Relaxed surfaces of Hg7Ti10N6 (P63/mmc)

Miller indices refer to the conventional cell with roughly a = 3.1 Å, c = 78.3 Å. A slab's termination, or an adsorbate's site, needn't be the most stable one. Unless it was free, the lattice is the bulk crystal's, which may come from another functional.

A (0001) slab (14 Hg, 12 N and 20 Ti atoms), relaxed in r2SCAN:
46
Lattice="3.1073 0 0 -1.5537 2.691 0 0 0 90.7544" pbc="T T F"
Hg 1.554 0.897 7.269
Ti 0 1.794 9.588
N 0 0 10.664
Ti 1.554 0.897 11.735
Hg 0 1.794 14.037
Hg 1.554 0.897 16.6
Ti 0 1.794 18.914
N 0 0 19.887
Ti 1.554 0.897 21.124
N 0 1.794 22.372
Ti 0 0 23.35
Hg 1.554 0.897 25.706
Ti 0 0 28.061
N 0 1.794 29.04
Ti 1.554 0.897 30.286
N 0 0 31.526
Ti 0 1.794 32.498
Hg 1.554 0.897 34.811
Hg 0 1.794 37.369
Ti 1.554 0.897 39.669
N 0 0 40.733
Ti 0 1.794 41.798
Hg 1.554 0.897 44.101
Hg 0 1.794 46.653
Ti 1.554 0.897 48.956
N 0 0 50.022
Ti 0 1.794 51.085
Hg 1.554 0.897 53.385
Hg 0 1.794 55.944
Ti 1.554 0.897 58.257
N 0 0 59.228
Ti 0 1.794 60.468
N 1.554 0.897 61.714
Ti 0 0 62.694
Hg 0 1.794 65.049
Ti 0 0 67.404
N 1.554 0.897 68.382
Ti 0 1.794 69.63
N 0 0 70.868
Ti 1.554 0.897 71.84
Hg 0 1.794 74.154
Hg 1.554 0.897 76.718
Ti 0 1.794 79.019
N 0 0 80.09
Ti 1.554 0.897 81.167
Hg 0 1.794 83.486

A (1 0 -1 11) slab (70 Hg, 60 N and 100 Ti atoms), relaxed in r2SCAN with the first 158 atoms held:
230
Lattice="3.1073 0 0 1.5537 83.9919 0 0 0 31.9299" pbc="T T F"
Ti 3.107 48.36 11.625
Ti 3.107 18.414 11.849
Hg 1.554 20.893 11.824
Hg 3.107 33.546 11.797
Ti 1.554 36.015 11.768
N 3.107 69.217 11.811
Ti 1.554 6.206 12.044
N 1.554 46.885 12.028
Ti 3.107 3.824 12.106
Hg 1.554 72.683 12.158
Hg 3.107 75.384 12.217
N 1.554 17.191 12.347
Ti 1.554 57.87 12.33
Ti 3.107 60.252 12.269
Ti 3.107 55.474 12.387
Ti 3.107 45.662 12.525
Ti 1.554 28.06 12.607
Hg 3.107 30.529 12.578
Hg 1.554 43.183 12.551
N 1.554 78.85 12.563
Ti 3.107 15.716 12.75
Hg 3.107 82.311 12.908
Hg 3.107 1.029 12.97
Ti 1.554 69.898 13.026
N 3.107 26.747 13.071
Ti 3.107 67.591 13.116
N 1.554 14.234 13.151
Ti 1.554 50.124 13.247
Hg 3.107 52.641 13.237
N 1.554 4.415 13.287
N 3.107 7.055 13.323
Hg 1.554 40.157 13.328
Ti 3.107 37.69 13.357
Ti 1.554 25.437 13.536
Ti 3.107 13.004 13.646
Hg 3.107 22.97 13.565
N 1.554 56.072 13.571
N 3.107 58.713 13.606
Hg 1.554 10.487 13.656
N 3.107 48.893 13.742
N 1.554 36.38 13.823
Ti 3.107 79.528 13.777
Hg 1.554 62.098 13.923
Ti 1.554 77.221 13.867
Hg 3.107 64.808 13.985
Ti 1.554 47.412 14.143
Hg 3.107 19.944 14.343
Hg 1.554 32.598 14.315
Ti 3.107 35.067 14.287
N 1.554 68.269 14.33
Ti 1.554 17.466 14.368
Ti 1.554 7.653 14.506
N 3.107 45.936 14.546
Ti 1.554 2.875 14.624
Ti 3.107 5.258 14.563
Hg 3.107 71.735 14.676
Hg 1.554 74.436 14.735
Ti 3.107 56.921 14.849
Ti 1.554 59.304 14.787
N 3.107 16.242 14.866
Ti 1.554 54.526 14.905
Ti 1.554 44.713 15.044
Ti 3.107 27.112 15.125
Hg 1.554 29.581 15.096
Hg 3.107 42.235 15.069
N 3.107 77.902 15.082
Ti 1.554 14.767 15.268
Hg 1.554 81.363 15.427
Hg 1.554 0.081 15.489
Ti 3.107 68.95 15.545
N 1.554 25.799 15.589
Ti 1.554 66.643 15.634
N 3.107 13.286 15.669
N 3.107 3.466 15.805
N 1.554 6.107 15.841
Hg 3.107 39.209 15.846
Ti 3.107 49.175 15.766
Hg 1.554 51.692 15.755
Ti 1.554 36.742 15.876
Hg 1.554 22.022 16.083
Ti 3.107 24.489 16.054
N 3.107 55.124 16.089
N 1.554 57.764 16.125
Hg 3.107 9.538 16.175
Ti 1.554 12.055 16.164
N 3.107 35.432 16.341
N 1.554 47.945 16.261
Ti 1.554 78.58 16.296
Hg 3.107 61.15 16.441
Ti 3.107 76.272 16.385
Hg 1.554 63.86 16.503
Ti 3.107 46.463 16.661
Hg 3.107 31.65 16.834
Ti 1.554 34.118 16.805
N 3.107 67.321 16.848
Ti 3.107 16.517 16.886
Hg 1.554 18.996 16.861
Ti 3.107 6.705 17.025
Ti 3.107 1.927 17.142
Ti 1.554 4.309 17.081
N 1.554 44.988 17.064
Hg 1.554 70.786 17.195
Ti 3.107 58.355 17.306
Hg 3.107 73.488 17.253
N 1.554 15.294 17.384
Ti 3.107 53.577 17.423
Ti 1.554 55.973 17.367
Ti 1.554 26.164 17.643
Hg 3.107 28.632 17.615
Hg 1.554 41.286 17.587
Ti 3.107 43.765 17.562
N 1.554 76.953 17.6
Ti 3.107 13.819 17.787
Hg 3.107 80.414 17.945
Hg 1.554 83.124 18.007
N 3.107 24.851 18.107
Ti 1.554 68.002 18.063
N 1.554 12.338 18.188
Ti 3.107 65.694 18.153
N 1.554 2.518 18.324
Ti 1.554 48.227 18.284
Hg 3.107 50.744 18.273
N 3.107 5.158 18.359
Ti 3.107 35.793 18.394
Hg 1.554 38.26 18.365
Hg 3.107 21.073 18.602
Ti 1.554 23.54 18.572
N 1.554 54.175 18.607
N 3.107 56.816 18.643
Hg 1.554 8.59 18.693
Ti 3.107 11.107 18.683
N 3.107 46.996 18.779
Ti 3.107 77.631 18.814
N 1.554 34.483 18.859
Ti 1.554 75.324 18.904
Hg 1.554 60.201 18.96
Hg 3.107 62.911 19.022
Ti 1.554 45.515 19.18
Ti 3.107 33.17 19.323
Ti 1.554 15.569 19.404
Hg 3.107 18.047 19.379
Hg 1.554 30.701 19.352
N 1.554 66.372 19.366
Ti 1.554 5.757 19.543
Ti 3.107 3.361 19.6
N 3.107 44.04 19.583
Ti 1.554 0.979 19.661
Hg 3.107 69.838 19.713
Ti 1.554 57.407 19.824
Hg 1.554 72.539 19.772
N 3.107 14.346 19.902
Ti 3.107 55.024 19.885
Hg 1.554 27.684 20.133
Hg 3.107 40.338 20.106
Ti 1.554 42.816 20.081
N 3.107 76.005 20.119
Ti 3.107 25.215 20.162
Ti 1.554 12.87 20.305
Ti 3.107 57.266 7.734
Hg 3.107 54.369 8
Ti 1.554 51.913 8.427
N 1.554 58.11 8.613
N 3.107 50.663 8.671
Ti 1.554 49.303 9.277
N 3.107 47.787 9.51
Ti 1.554 4.72 9.86
Hg 1.554 31.327 9.885
Ti 1.554 56.345 9.858
Hg 3.107 44.101 9.955
Ti 1.554 46.619 10.011
Ti 3.107 58.727 9.984
Ti 3.107 28.919 10.285
Hg 1.554 1.97 10.393
Hg 3.107 41.003 10.386
N 1.554 27.637 10.48
N 3.107 5.566 10.741
Hg 1.554 53.615 10.723
Ti 3.107 51.096 10.775
Ti 1.554 68.406 10.887
Hg 1.554 23.903 10.982
Ti 3.107 26.381 11.033
Ti 1.554 38.576 11.025
N 3.107 57.017 11.098
N 1.554 59.647 11.142
Hg 3.107 62.981 11.081
N 3.107 37.287 11.229
N 1.554 49.809 11.253
Hg 1.554 65.673 11.284
Ti 3.107 78.067 11.623
Hg 1.554 79.516 20.518
Ti 3.107 67.113 20.6
N 3.107 11.421 20.676
N 1.554 23.944 20.701
Ti 1.554 64.735 20.672
N 3.107 1.583 20.79
N 1.554 4.213 20.832
Ti 3.107 22.655 20.905
Ti 1.554 34.849 20.897
Hg 3.107 37.327 20.948
Hg 3.107 82.27 20.887
Hg 3.107 7.615 21.206
Ti 1.554 10.134 21.154
N 1.554 55.665 21.19
N 3.107 33.593 21.45
Ti 3.107 74.366 21.418
Ti 1.554 76.744 21.351
Hg 1.554 20.228 21.544
Ti 1.554 32.312 21.645
Hg 3.107 59.277 21.663
Ti 1.554 2.503 21.946
Ti 3.107 14.611 21.919
Hg 1.554 61.993 21.856
N 3.107 65.383 21.887
Hg 1.554 17.128 21.975
Hg 3.107 29.904 22.045
Ti 3.107 4.886 22.074
Ti 3.107 56.519 22.059
N 1.554 13.443 22.42
Hg 1.554 68.97 22.446
Hg 3.107 71.669 22.62
N 1.554 75.02 22.629
Ti 3.107 11.927 22.652
Ti 1.554 66.22 22.794
Hg 3.107 78.606 23.053
N 3.107 3.121 23.317
N 1.554 10.567 23.257
Ti 3.107 9.317 23.502
Ti 3.107 75.857 23.548
Hg 1.554 6.861 23.929
Ti 1.554 3.964 24.197
